Relaxed surfaces of CuZnF5 (P21/c)

Miller indices refer to the conventional cell with roughly a = 5.0 Å, b = 9.6 Å, c = 7.1 Å, beta = 109.4°. A slab's termination, or an adsorbate's site, needn't be the most stable one. Unless it was free, the lattice is the bulk crystal's, which may come from another functional.

A (010) slab (8 Cu, 40 F and 8 Zn atoms), relaxed in r2SCAN+U:
56
Lattice="4.9934 0 0 2.5274 6.7112 0 0 0 33.1994" pbc="T T F"
F 4.897 3.415 7.234
Cu 3.374 2.724 7.73
F 4.057 1.122 7.772
F 2.623 4.318 7.839
F 1.84 2.046 8.26
F 5.183 5.688 8.509
Zn 5.942 4.026 8.891
Zn 2.983 0.528 9.568
F 3.631 2.31 10.135
F 1.239 0.531 10.372
F 5.871 3.397 10.649
F 6.483 6.151 10.85
F 3.664 4.746 11.185
Cu 4.334 3.079 11.729
Cu 3.038 6.4 11.857
F 5.042 1.446 12.414
F 2.777 2.673 12.679
F 4.541 6.707 12.999
F 5.202 3.813 13.203
F 2.234 5.678 13.37
Zn 1.662 1.958 14.06
Zn 5.557 5.465 14.288
F 5.018 1.694 15.03
F 2.006 3.598 15.17
F 2.711 0.656 15.307
F 4.474 4.65 15.633
F 7.202 5.952 16.015
Cu 4.17 0.974 16.525
Cu 2.937 4.33 16.628
F 3.442 2.596 17.138
F 0.712 1.293 17.521
F 6.472 4.011 17.846
F 3.237 0.243 17.984
F 3.786 5.05 18.124
Zn 1.802 2.106 18.862
Zn 5.424 5.312 19.093
F 3.472 2.32 19.782
F 1.447 0.456 19.95
F 5.78 3.345 20.154
F 6.544 6.022 20.472
F 3.818 4.8 20.738
Cu 4.277 3.041 21.295
Cu 3.106 6.43 21.423
F 4.9 1.386 21.966
F 2.728 2.793 22.3
F 2.115 0.04 22.503
F 5.005 3.882 22.78
F 2.403 5.662 23.018
Zn 1.755 3.879 23.583
Zn 2.183 0.664 24.263
F 1.426 2.328 24.641
F 5.6 5.4 24.891
F 3.856 0.959 25.318
F 2.823 4.474 25.381
Cu 7.134 6.076 25.424
F 1.136 0.056 25.921

A (21-1) slab (20 Cu, 100 F and 20 Zn atoms, net moment 2 μB), relaxed in r2SCAN+U:
140
Lattice="11.9687 0 0 -4.4295 11.1051 0 0 0 27.6315" pbc="T T F"
F 4.002 8.682 6.798
F 1.741 9.479 7.406
F 2.67 2.415 7.939
Cu 3.433 9.866 7.894
F 5.124 10.482 8.059
F 4.547 0.32 8.244
F 5.331 2.861 8.247
F 3.729 4.815 8.169
F 7.19 4.596 8.423
F 1.486 5.823 8.44
Cu 5.429 4.635 8.487
Zn 0.249 9.426 8.744
F -1.728 9.6 8.672
Zn 1.903 3.978 8.829
F 5.476 6.286 9.084
F 2.786 11.051 9.073
Cu 3.948 1.801 9.166
F -0.292 7.461 9.259
F 8.478 2.439 9.395
F 0.466 2.858 9.627
Zn 6.138 9.832 9.669
F 1.824 8.545 9.753
F 4.451 8.855 9.844
F -3.997 10.41 9.813
Zn 8.495 4.261 9.935
F -1.544 4.42 9.866
F 2.579 0.875 10.007
Cu 1.257 6.813 10.052
Zn 7.137 1.482 10.309
F 3.277 3.339 10.276
F 8.573 6.105 10.386
F 6.732 8.04 10.418
Cu -2.224 10.183 10.376
F 5.237 1.452 10.488
F 3.022 6.281 10.59
F 10.023 0.264 10.672
F 0.934 5.026 10.714
Zn 4.75 7.178 10.723
F -0.318 9.938 10.735
F 6.807 3.686 10.981
F -2.532 8.442 10.955
Cu -0.363 3.714 11.094
Cu 8.047 7.383 11.628
F 10.253 2.555 11.738
F 0.581 7.442 11.791
F 7.94 1.061 12.002
F 6.699 6.135 12.112
F 1.044 2.966 12.221
Zn 2.894 3.927 12.154
F 4.683 4.664 12.233
F -2.438 10.769 12.165
F 2.61 9.381 12.338
Zn 0.709 9.462 12.342
Cu 9.764 0.845 12.396
F -0.985 4.861 12.448
F 4.51 7.538 12.579
Cu 6.45 4.354 12.743
F 7.384 8.695 12.789
F 11.531 0.584 12.928
F 9.235 6.823 12.949
F 5.166 0.176 13.003
F 8.275 4.036 13.021
F 5.093 10.153 12.966
Zn 1.387 1.183 13.137
F 3.255 2.125 13.059
F 2.262 5.443 13.122
Zn -0.826 6.692 13.076
F 5.959 2.652 13.419
F -0.776 8.773 13.496
Cu 3.847 8.909 13.654
F 9.276 1.61 14.125
Cu 4.68 1.51 14.225
F 2.54 7.778 14.403
Zn 9.404 3.662 14.529
F 6.344 5.057 14.465
F 0.281 6.334 14.596
Zn 7.121 9.203 14.607
F -0.662 3.425 14.653
F -2.987 9.794 14.833
F 3.285 10.24 14.818
F 3.441 0.216 14.938
Cu 2.103 6.011 14.9
F 5.245 8.327 14.864
F 1.207 1.522 15.06
F 9.552 5.443 15.239
F 1.801 4.188 15.298
Cu -1.197 9.417 15.264
F 5.97 0.976 15.431
Zn 7.88 0.963 15.415
F 3.88 5.698 15.354
F 4.03 2.718 15.499
F 7.524 7.384 15.469
F 6.482 10.781 15.466
Zn 5.639 6.446 15.574
F 0.63 9.262 15.59
F -1.652 7.704 15.816
F 8.017 2.967 15.894
Cu 0.521 3.041 16.039
Cu 8.953 6.646 16.572
F 1.775 6.604 16.677
F 11.102 1.997 16.763
Zn 2.253 0.597 16.851
F 8.873 0.48 17.038
F 5.615 4.193 17.028
F 7.698 5.354 17.014
F -1.519 9.91 17.006
F 0.007 4.389 17.179
F 3.416 8.803 17.222
Cu 10.779 0.222 17.268
F 1.858 2.457 17.275
Zn 1.511 8.996 17.293
F 5.353 7.034 17.446
Zn 4.054 3.097 17.476
Cu 7.328 3.601 17.638
F 6.015 9.519 17.647
F -3.83 11.043 17.587
F 4.031 1.08 17.665
Zn 0.098 6.208 17.744
F 6.642 1.882 17.788
F -1.821 6 17.828
F 8.145 7.541 18.024
F 0.115 8.057 18.139
F 2.833 4.34 18.444
F 1.701 10.567 18.352
F 8.825 2.87 18.459
Cu 4.697 8.583 18.565
Zn 6.719 6.418 18.878
F 10.447 0.786 19.015
Zn 8.496 0.947 19.095
Cu 5.389 1.013 19.111
Cu 3.085 5.889 19.212
F 4.766 2.753 19.332
F 7.083 4.573 19.256
F 1.334 6.056 19.338
F 4.776 5.557 19.439
F 4.161 10.074 19.505
F 3.342 7.608 19.599
F 5.997 7.971 19.774
F 6.948 1.161 20.188
F 4.305 0.211 20.274

A (10-2) slab (16 Cu, 80 F and 16 Zn atoms), relaxed in r2SCAN+U with the first 48 atoms held:
112
Lattice="9.5825 0 0 0 10.0797 0 0 0 27.491" pbc="T T F"
F 8.583 3.898 11.033
F 5.79 8.938 11.033
Cu 7.134 2.71 11.126
Cu 7.24 7.75 11.126
F 5.631 1.607 11.161
F 8.743 6.647 11.161
F 8.15 1.361 11.908
F 6.223 6.401 11.908
Zn 9.486 0.013 12.096
Zn 4.695 0.204 12.07
Zn 4.888 5.052 12.096
Zn 0.096 5.244 12.07
F 1.432 3.896 12.259
F 3.359 8.936 12.259
F 6.623 3.485 12.756
F 7.75 8.524 12.756
Cu 2.448 2.547 13.04
F 3.952 3.65 13.006
Cu 2.343 7.587 13.04
F 0.84 8.689 13.006
F 0.999 1.359 13.134
F 3.792 6.399 13.134
F 5.934 0.285 13.719
F 8.44 5.325 13.719
F 3.649 1.246 13.772
F 1.142 6.286 13.772
F 8.583 0.172 14.357
F 5.79 5.212 14.357
F 8.743 2.921 14.485
Cu 7.24 4.024 14.451
F 5.631 7.961 14.485
Cu 7.134 9.064 14.451
F 1.832 3.086 14.735
F 2.959 8.126 14.735
F 6.223 2.675 15.232
F 8.15 7.715 15.232
Zn 4.888 1.327 15.421
Zn 0.096 1.518 15.395
Zn 9.486 6.367 15.421
Zn 4.695 6.558 15.395
F 1.432 0.17 15.583
F 3.359 5.21 15.583
F 0.84 4.964 16.33
F 3.952 10.004 16.33
Cu 2.343 3.861 16.365
Cu 2.448 8.901 16.365
F 3.792 2.673 16.458
F 0.999 7.713 16.458
F 8.489 2.586 7.219
F 5.885 7.626 7.219
F 5.966 2.525 7.566
F 8.408 7.565 7.567
F 8.596 0.133 7.722
Cu 7.278 1.343 7.674
F 5.778 5.173 7.722
Cu 7.096 6.383 7.674
F 1.716 0.115 8.137
F 6.087 0.07 8.112
F 8.287 5.11 8.112
F 3.076 5.154 8.137
F 3.499 2.365 8.757
Zn 4.592 3.956 8.784
F 1.293 7.405 8.757
Zn 0.199 8.996 8.784
Zn 9.234 3.617 8.971
Zn 5.139 8.657 8.971
F 7.8 2.177 9.515
F 0.94 2.286 9.456
F 6.574 7.217 9.515
F 3.852 7.325 9.457
Cu 2.375 1.097 9.601
Cu 2.416 6.137 9.601
F 0.933 4.97 9.758
F 3.858 10.009 9.758
F 5.938 4.006 10.331
F 8.435 9.045 10.331
F 3.624 4.95 10.517
F 1.167 9.99 10.516
F 2.951 1.763 11.356
F 1.84 6.803 11.356
F 7.742 4.808 16.135
F 6.632 9.848 16.135
F 8.416 1.621 16.974
F 5.958 6.66 16.974
F 1.147 2.565 17.16
F 3.644 7.605 17.16
F 5.724 1.601 17.733
F 8.649 6.642 17.733
Cu 7.207 0.434 17.89
Cu 7.167 5.474 17.89
F 5.731 4.285 18.035
F 3.009 4.394 17.976
F 8.643 9.326 18.034
F 1.783 9.434 17.976
Zn 4.443 2.954 18.52
Zn 0.348 7.994 18.52
Zn 9.384 2.615 18.707
F 8.29 4.206 18.734
Zn 4.99 7.655 18.707
F 6.084 9.246 18.734
F 7.867 1.417 19.354
F 3.496 1.461 19.379
F 1.296 6.501 19.379
F 6.507 6.456 19.354
Cu 2.305 0.188 19.817
F 0.987 1.398 19.769
Cu 2.486 5.228 19.817
F 3.804 6.438 19.769
F 1.175 4.046 19.925
F 3.616 9.085 19.924
F 3.698 3.985 20.272
F 1.093 9.025 20.272

A (010) slab (8 Cu, 40 F and 8 Zn atoms), relaxed in r2SCAN+U:
56
Lattice="4.9934 0 0 2.5274 6.7112 0 0 0 33.4978" pbc="T T F"
F 3.955 2.241 7.853
F 1.205 0.073 8.012
Zn 2.467 1.324 8.533
F 1.258 3.053 8.521
F 6.296 6.33 8.784
F 3.648 4.478 9.085
Cu 4.645 2.936 9.443
Cu 2.956 6.145 9.6
F 5.348 1.29 10.117
F 2.991 2.176 10.338
F 4.53 6.416 10.783
F 5.361 3.569 11.03
F 2.221 5.535 11.181
Zn 1.79 1.683 11.844
Zn 5.546 5.247 12.07
F 5.153 1.418 12.829
F 2.251 3.285 12.895
F 2.839 0.374 13.084
F 4.656 4.349 13.495
F 2.373 5.65 13.81
Cu 4.308 0.664 14.312
Cu 3.075 4.014 14.418
F 3.57 2.279 14.934
F 0.825 0.967 15.349
F 1.589 3.677 15.587
F 5.862 6.63 15.732
F 3.873 4.716 15.953
Zn 1.963 1.749 16.671
Zn 5.56 4.968 16.834
F 3.651 2.001 17.551
F 1.662 0.086 17.772
F 5.935 3.04 17.919
F 6.699 5.75 18.155
F 3.954 4.437 18.57
Cu 4.448 2.702 19.087
Cu 3.216 6.052 19.193
F 5.15 1.066 19.695
F 2.866 2.366 20.008
F 4.685 6.342 20.421
F 5.272 3.431 20.609
F 2.37 5.297 20.674
Zn 1.978 1.468 21.436
Zn 5.734 5.032 21.661
F 5.302 1.182 22.323
F 2.162 3.148 22.474
F 2.994 0.3 22.722
F 4.532 4.54 23.166
F 2.176 5.427 23.387
Cu 4.567 0.571 23.904
Cu 2.879 3.78 24.061
F 3.875 2.238 24.42
F 1.227 0.386 24.721
F 6.266 3.663 24.983
Zn 5.057 5.392 24.973
F 6.319 6.643 25.492
F 3.567 4.476 25.652

A (110) slab (12 Cu, 60 F and 12 Zn atoms), relaxed in r2SCAN+U:
84
Lattice="7.1499 0 0 1.7222 10.6673 0 0 0 28.7078" pbc="T T F"
F 5.421 7.25 7.315
F 6.193 9.824 7.772
F 7.631 7.678 8.743
Cu 5.789 8.277 8.738
F 8.738 10.045 8.735
F 2.845 6.618 8.906
F 4.004 8.94 8.923
Cu 2.227 8.354 8.998
Zn 5.213 0.325 9.105
F 0.94 4.637 9.187
F 3.364 1.077 9.51
F 6.355 1.817 9.49
F 5.469 6.838 9.922
Zn 6.643 5.412 10.086
F 3.466 3.528 10.211
Zn 2.503 5.198 10.188
F 6.381 9.449 10.349
F 2.194 8.439 10.827
Cu 3.082 1.96 11.141
F 1.271 2.513 11.106
F 6.035 3.885 11.07
Cu 6.606 2.128 11.327
F 8.13 6.129 11.284
F 4.856 1.45 11.492
F 7.03 0.326 11.615
F 3.732 5.74 11.588
F 2.712 0.214 11.967
Zn 2.865 9.635 12.183
F 4.476 8.339 12.313
Zn 6.084 9.582 12.269
F 3.197 2.81 12.826
F 6.028 6.039 12.789
F 7.422 8.261 12.775
Cu 7.837 6.475 13.138
F 6.435 2.606 13.239
Cu 4.249 6.579 13.156
F 1.129 4.672 13.37
F 2.457 7.075 13.448
F 6.729 10.624 13.735
Zn 4.677 3.219 14.033
F 2.373 9.719 14.014
F 4.035 5.027 14.156
F 1.385 1.521 14.557
Zn 0.743 3.329 14.68
F 4.768 7.497 14.699
F 7.563 6.591 14.978
F 4.291 1.876 15.343
F 4.684 10.14 15.265
F 6.134 3.942 15.475
Cu 4.732 0.073 15.575
Cu 2.893 10.636 15.556
F 6.542 0.509 15.924
F 2.222 3.737 15.887
F 6.87 8.954 15.938
Zn 8.208 7.633 16.444
F 2.666 8.876 16.4
Zn 4.276 7.58 16.53
F 2.708 6.333 16.746
F 1.688 0.808 17.125
F 5.539 6.222 17.098
F 7.714 5.099 17.221
F 4.44 0.419 17.428
Cu 5.964 4.42 17.386
F 6.535 2.663 17.643
F 4.149 4.034 17.607
Cu 2.338 4.588 17.572
F 4.948 8.776 17.885
F 7.911 7.766 18.363
Zn 2.917 1.35 18.525
F 1.954 3.019 18.502
Zn 5.927 1.135 18.627
F 8.823 10.377 18.79
F 6.215 4.731 19.223
F 2.056 5.471 19.203
F 4.48 1.911 19.525
Zn 7.357 6.223 19.608
Cu 4.915 8.862 19.714
F 3.139 8.275 19.79
F 4.297 10.597 19.807
F 5.554 7.17 19.978
Cu 8.503 8.938 19.974
F 6.661 9.537 19.969
F 8.099 7.392 20.941
F 1.721 9.965 21.397

A (110) slab (20 Cu, 100 F and 20 Zn atoms), relaxed in r2SCAN+U:
140
Lattice="7.1499 0 0 1.7222 10.6673 0 0 0 37.1284" pbc="T T F"
F 5.469 7.179 7.197
F 6.22 9.741 7.705
Cu 5.825 8.175 8.647
F 7.668 7.599 8.657
F 1.62 9.959 8.665
F 2.869 6.522 8.833
F 4.041 8.838 8.815
Cu 2.263 8.266 8.919
Zn 5.234 0.218 9.051
F 0.977 4.506 9.182
F 3.398 0.987 9.506
F 6.369 1.703 9.474
F 5.506 6.713 9.801
Zn 2.55 5.115 10.136
Zn 6.676 5.297 10.072
F 3.489 3.431 10.227
F 6.408 9.349 10.289
F 2.266 8.373 10.745
Cu 3.108 1.858 11.146
F 1.292 2.39 11.113
F 6.07 3.769 11.061
F 1.03 6.112 11.176
Cu 6.625 2.001 11.305
F 4.877 1.323 11.504
F 3.799 5.667 11.516
F 7.039 0.199 11.623
F 2.726 0.117 11.954
F 4.532 8.258 12.218
Zn 2.88 9.505 12.181
Zn 6.131 9.525 12.212
F 6.1 6.014 12.676
F 7.521 8.239 12.686
F 3.232 2.701 12.85
Cu 7.908 6.438 13.035
Cu 4.322 6.521 13.08
F 6.479 2.463 13.208
F 1.191 4.622 13.201
F 2.528 7.022 13.34
F 6.644 10.45 13.807
F 2.471 9.608 14.032
Zn 4.728 3.147 14.062
F 4.138 4.965 14.08
Zn 0.856 3.195 14.436
F 1.46 1.381 14.579
F 4.815 7.485 14.607
F 7.623 6.557 14.866
F 4.324 1.781 15.334
F 6.351 3.951 15.308
F 4.689 10.021 15.506
Cu 2.884 10.527 15.608
F 2.245 3.686 15.684
Cu 6.461 10.649 15.654
F 6.541 0.426 15.873
F 6.858 8.87 16.062
F 2.821 6.276 16.404
Zn 8.211 7.479 16.431
F 2.646 8.793 16.439
Zn 4.402 7.587 16.47
F 5.756 6.217 16.866
F 4.367 3.973 17.034
F 1.538 0.714 17.223
Cu 6.165 4.426 17.196
Cu 2.606 4.564 17.285
F 7.94 5.056 17.344
F 6.636 2.635 17.449
F 4.531 0.468 17.531
F 4.875 8.489 18.082
F 2.326 3.051 18.338
F 7.858 7.549 18.305
Zn 2.917 1.244 18.513
Zn 6.216 1.185 18.615
F 2.997 5.548 18.823
F 8.529 10.047 18.791
F 5.98 4.608 19.047
F 4.602 1.962 19.598
F 4.219 10.462 19.68
F 2.915 8.041 19.784
Cu 8.249 8.533 19.843
F 0.445 1.715 19.906
Cu 4.69 8.671 19.932
F 6.488 9.124 20.094
F 5.1 6.88 20.263
F 1.059 4.305 20.689
Zn 6.453 5.511 20.658
Zn 2.644 5.618 20.697
F 8.034 6.822 20.724
F 3.997 4.227 21.067
F 2.592 2.004 21.255
F 8.61 9.411 21.444
Cu 4.395 2.448 21.474
Cu 0.822 2.571 21.52
F 6.167 3.076 21.622
F 4.809 0.649 21.794
F 4.504 9.146 21.821
F 3.232 6.54 22.263
F 0.523 1.049 22.549
F 6.04 5.612 22.522
Zn 2.849 9.902 22.692
F 6.717 8.132 23.048
F 1.234 3.489 23.096
Zn 6.127 9.951 23.066
F 4.211 2.647 23.321
F 1.177 6.075 23.789
F 2.515 8.475 23.927
F 4.377 10.634 23.921
Cu 6.534 6.576 24.048
Cu 2.947 6.659 24.093
F 7.623 10.396 24.279
F 3.334 4.858 24.443
F 4.756 7.083 24.452
Zn 0.825 3.592 24.947
Zn 4.724 3.572 24.917
F 6.323 4.839 24.91
F 6.407 2.313 25.174
F 2.094 2.231 25.506
F 4.256 1.107 25.624
F 7.057 7.43 25.612
Cu 2.508 0.429 25.824
F 0.691 0.04 26.016
Cu 6.025 0.572 25.982
F 2.675 6.985 25.952
F 4.785 9.329 26.068
F 1.44 4.724 26.383
F 4.448 3.749 26.839
F 7.366 9.666 26.902
Zn 8.305 7.982 26.992
Zn 4.18 7.8 27.056
F 5.349 6.384 27.326
F 5.735 1.442 27.622
F 2.764 0.727 27.655
F 2.729 8.591 27.946
Zn 3.899 2.212 28.077
Cu 1.442 4.831 28.209
F 6.815 4.26 28.313
F 7.987 6.575 28.295
F 2.086 3.138 28.464
Cu 5.03 4.922 28.481
F 3.187 5.499 28.471
F 4.636 3.356 29.423
F 5.387 5.918 29.931

A (11-1) slab (12 Cu, 60 F and 12 Zn atoms, net moment 1.8 μB), relaxed in r2SCAN+U with the first 33 atoms held:
84
Lattice="7.1713 0 0 -1.7598 10.6612 0 0 0 27.3053" pbc="T T F"
F 5.798 6.985 11.217
F 3.395 5.855 11.27
F 0.638 8.845 11.597
Cu -0.372 10.425 11.663
F 0.427 1.353 11.835
F 3.092 3.164 11.953
Cu 2.132 4.752 12.125
F 1.122 6.333 12.19
F 5.536 9.323 12.517
F 3.133 8.193 12.571
Zn 3.914 1.684 12.851
F 0.689 3.817 12.876
Zn -0.552 7.188 12.936
F 5.021 0.136 12.978
F 5.588 2.798 13.066
F 2.201 0.295 13.314
F 5.784 5.45 13.673
Cu 4.094 9.306 13.717
F 2.964 5.088 13.755
F 0.556 8.041 14.233
Cu -0.574 3.823 14.271
F 4.907 7.679 14.315
F 3.078 2.173 14.674
F 5.103 10.331 14.922
F 0.258 2.332 15.01
Zn 1.366 0.784 15.137
Zn 4.071 5.941 15.052
F 2.83 9.312 15.112
F 0.386 4.937 15.417
F 5.155 3.806 15.47
F 2.397 6.797 15.797
Cu 1.388 8.377 15.863
F 0.427 9.966 16.035
F 1.255 7.459 6.808
F 1.249 5.132 7.752
Cu 0.246 6.632 7.914
F -0.925 8.029 7.953
F 3.81 10.634 8.228
F 1.234 10.037 8.503
F 3.39 2.006 8.597
Zn 2.198 3.566 8.849
F 6.202 5.608 8.763
F 0.602 2.521 8.98
F 3.772 4.669 8.977
Zn 4.792 9.101 8.957
Cu 4.137 0.458 9.416
F 4.047 7.346 9.354
F 1.274 7.161 9.551
F -1.139 10.09 10.003
Cu 4.861 5.767 10.077
F 3.1 9.542 10.288
F 5.21 1.577 10.509
F 1.311 4.306 10.512
Zn -0.372 2.715 10.651
F 2.866 0.696 10.896
F 5.664 4.293 10.879
Zn 2.227 7.855 10.954
F 4.916 1.102 16.074
Cu 3.877 2.612 16.31
F 2.981 4.3 16.613
F 0.047 7.299 16.691
F 4.742 6.242 16.934
F 2.438 1.661 16.961
Zn 1.217 5.173 17.098
F 5.053 8.937 17.052
Zn 3.867 10.415 17.27
F 2.233 8.855 17.491
F 0.037 0.948 17.681
F 0.349 3.488 17.859
F 4.722 2.944 17.959
Cu 5.845 7.552 17.989
Zn 4.822 4.753 18.369
Cu 1.099 2.042 18.627
F 1.688 6.169 18.597
F -0.807 5.869 18.726
F 4.617 0.247 18.834
F -0.209 8.666 18.943
Zn 1.315 9.825 19.076
F 4.61 7.834 19.359
F 1.801 0.632 19.494
F 2.1 3.106 19.532
Cu 2.956 6.972 19.736
F 3.82 5.333 19.859
F 2.104 8.507 20.285

A (100) slab (12 Cu, 60 F and 12 Zn atoms), relaxed in r2SCAN+U:
84
Lattice="7.1499 0 0 0 9.5825 0 0 0 28.3888" pbc="T T F"
F 0.909 6.342 7.761
F 4.483 8.039 7.762
F 6.59 1.498 7.993
F 3.018 3.299 7.996
Zn 5.313 0.09 8.375
F 3.385 0.795 8.393
F 6.964 4.002 8.394
Zn 1.74 4.709 8.373
F 3.505 5.668 8.533
F 7.079 8.713 8.533
Cu 0.544 7.21 9.375
Cu 4.119 7.17 9.376
Cu 3.161 2.248 9.543
Cu 6.736 2.548 9.542
F 5.92 6.497 9.452
F 2.345 7.882 9.454
F 4.966 2.068 9.728
F 1.391 2.721 9.723
F 1.204 5.57 10.216
F 4.778 8.808 10.217
F 6.952 1.031 10.673
F 3.376 3.764 10.674
F 2.841 0.997 11.037
F 6.416 3.797 11.036
F 3.931 6.423 11.087
F 0.355 7.954 11.087
Zn 1.157 0.01 11.644
Zn 4.731 4.784 11.644
Zn 0.774 4.851 11.993
Zn 4.35 9.528 11.996
F 6.304 5.904 12.525
F 2.729 8.474 12.525
F 5.028 1.591 12.701
F 1.452 3.204 12.7
F 2.068 5.82 13.019
F 5.642 8.557 13.02
F 0.73 0.79 13.338
F 4.306 4.005 13.338
F 4.259 6.605 14.059
Cu 6.072 7.087 14.073
Cu 2.497 7.29 14.073
F 0.684 7.773 14.058
F 3.021 1.813 14.33
Cu 1.209 2.296 14.316
Cu 4.783 2.499 14.316
F 6.596 2.982 14.331
F 6.55 5.581 15.051
F 2.975 8.796 15.05
F 5.213 1.029 15.37
F 1.638 3.766 15.369
F 2.252 6.383 15.688
F 5.828 7.996 15.689
F 0.977 1.112 15.863
F 4.551 3.682 15.864
Zn 6.506 0.06 16.396
Zn 2.931 4.736 16.393
Zn 6.124 4.801 16.745
Zn 2.549 9.576 16.745
F 3.349 1.632 17.302
F 6.925 3.163 17.302
F 4.439 5.789 17.352
F 0.865 8.588 17.353
F 0.329 5.822 17.716
F 3.904 8.555 17.715
F 6.077 0.779 18.173
F 2.502 4.017 18.172
F 2.314 6.859 18.661
F 5.89 7.512 18.665
Cu 4.12 7.039 18.846
Cu 0.545 7.339 18.846
F 1.361 1.706 18.937
F 4.935 3.091 18.935
Cu 3.161 2.379 19.013
Cu 6.737 2.418 19.014
F 3.776 0.876 19.855
F 0.202 3.921 19.855
Zn 1.968 4.881 20.014
F 3.896 5.586 19.996
F 0.316 8.793 19.995
Zn 5.541 9.501 20.016
F 0.69 6.289 20.395
F 4.263 8.091 20.393
F 6.372 1.551 20.628
F 2.797 3.248 20.627

A (100) slab (20 Cu, 100 F and 20 Zn atoms), relaxed in r2SCAN+U:
140
Lattice="7.1499 0 0 0 9.5825 0 0 0 37.7628" pbc="T T F"
F 0.956 6.338 7.701
F 4.531 8.035 7.7
F 6.615 1.503 7.975
F 3.042 3.289 7.975
Zn 5.354 0.081 8.326
Zn 1.779 4.71 8.327
F 3.433 0.797 8.372
F 7.006 3.995 8.373
F 3.558 5.654 8.472
F 7.134 8.72 8.472
Cu 0.6 7.218 9.313
Cu 4.175 7.156 9.313
F 5.98 6.505 9.383
F 2.405 7.87 9.383
Cu 3.192 2.247 9.527
Cu 6.766 2.545 9.528
F 4.994 2.088 9.719
F 1.419 2.703 9.715
F 1.252 5.573 10.159
F 4.827 8.801 10.158
F 6.967 1.033 10.678
F 3.39 3.759 10.677
F 2.88 1.004 11.02
F 6.455 3.787 11.02
F 3.995 6.405 11.02
F 0.42 7.969 11.02
Zn 1.18 0.019 11.65
Zn 4.754 4.772 11.65
Zn 0.832 4.84 11.93
Zn 4.407 9.534 11.93
F 6.362 5.914 12.429
F 2.788 8.46 12.429
F 5.035 1.56 12.757
F 1.46 3.231 12.757
F 2.157 5.802 12.924
F 5.731 8.572 12.924
F 0.788 0.808 13.35
F 4.363 3.983 13.349
F 4.345 6.61 13.941
F 0.77 7.763 13.941
Cu 6.154 7.096 13.97
Cu 2.58 7.278 13.97
F 3.025 1.835 14.415
Cu 1.217 2.314 14.365
Cu 4.792 2.478 14.365
F 6.6 2.956 14.415
F 6.64 5.571 14.921
F 3.065 8.803 14.921
F 5.185 1.025 15.468
F 1.61 3.766 15.468
F 2.339 6.373 15.581
F 5.913 8.001 15.581
F 0.988 1.121 15.893
F 4.563 3.67 15.893
Zn 6.528 0.003 16.448
Zn 2.953 4.788 16.448
Zn 2.644 0.01 16.604
Zn 6.219 4.781 16.603
F 4.617 5.914 17.115
F 1.042 8.459 17.115
F 3.25 1.57 17.511
F 6.824 3.22 17.511
F 0.428 5.8 17.565
F 4.003 8.573 17.566
F 6.126 0.795 18.138
F 2.551 3.996 18.138
F 2.597 6.621 18.59
Cu 4.405 7.106 18.64
Cu 0.83 7.267 18.64
F 6.172 7.752 18.59
Cu 6.581 2.315 19.122
Cu 3.006 2.476 19.122
F 1.239 1.829 19.172
F 4.814 2.961 19.173
F 4.86 5.586 19.625
F 1.285 8.787 19.625
F 3.408 1.009 20.197
F 6.983 3.782 20.197
F 0.586 6.362 20.251
F 4.162 8.012 20.252
F 6.369 1.123 20.648
F 2.794 3.668 20.648
Zn 1.191 4.802 21.159
Zn 4.766 9.572 21.16
Zn 4.458 4.794 21.315
Zn 0.883 9.579 21.314
F 2.847 5.913 21.87
F 6.423 8.461 21.87
F 1.497 1.581 22.182
F 5.072 3.21 22.182
F 5.8 5.816 22.294
F 2.226 8.558 22.294
F 4.346 0.78 22.842
F 0.771 4.011 22.842
F 0.811 6.626 23.348
F 4.386 7.747 23.348
Cu 2.618 7.105 23.398
Cu 6.193 7.269 23.398
F 6.641 1.819 23.822
Cu 4.831 2.305 23.793
Cu 1.256 2.487 23.793
F 3.066 2.972 23.822
F 3.048 5.599 24.413
F 6.623 8.774 24.413
F 1.679 1.011 24.839
F 5.255 3.78 24.839
F 5.951 6.351 25.006
F 2.376 8.022 25.006
F 4.624 1.123 25.334
F 1.048 3.669 25.334
Zn 3.004 0.049 25.832
Zn 6.579 4.742 25.833
Zn 2.656 4.81 26.113
Zn 6.232 9.563 26.113
F 6.991 1.614 26.743
F 3.416 3.178 26.743
F 0.956 5.795 26.743
F 4.531 8.578 26.743
F 4.019 5.824 27.085
F 0.446 8.55 27.086
F 2.584 0.781 27.604
F 6.159 4.01 27.604
F 5.991 6.879 28.044
F 2.416 7.494 28.047
Cu 0.644 7.038 28.235
Cu 4.22 7.336 28.235
F 5.006 1.713 28.38
F 1.431 3.078 28.38
Cu 3.236 2.426 28.45
Cu 6.811 2.365 28.45
F 0.278 0.862 29.291
F 3.852 3.929 29.291
Zn 5.632 4.872 29.437
F 0.403 5.589 29.39
F 3.98 8.786 29.39
Zn 2.057 9.501 29.436
F 4.371 6.295 29.787
F 0.794 8.08 29.788
F 2.88 1.547 30.062
F 6.455 3.244 30.063
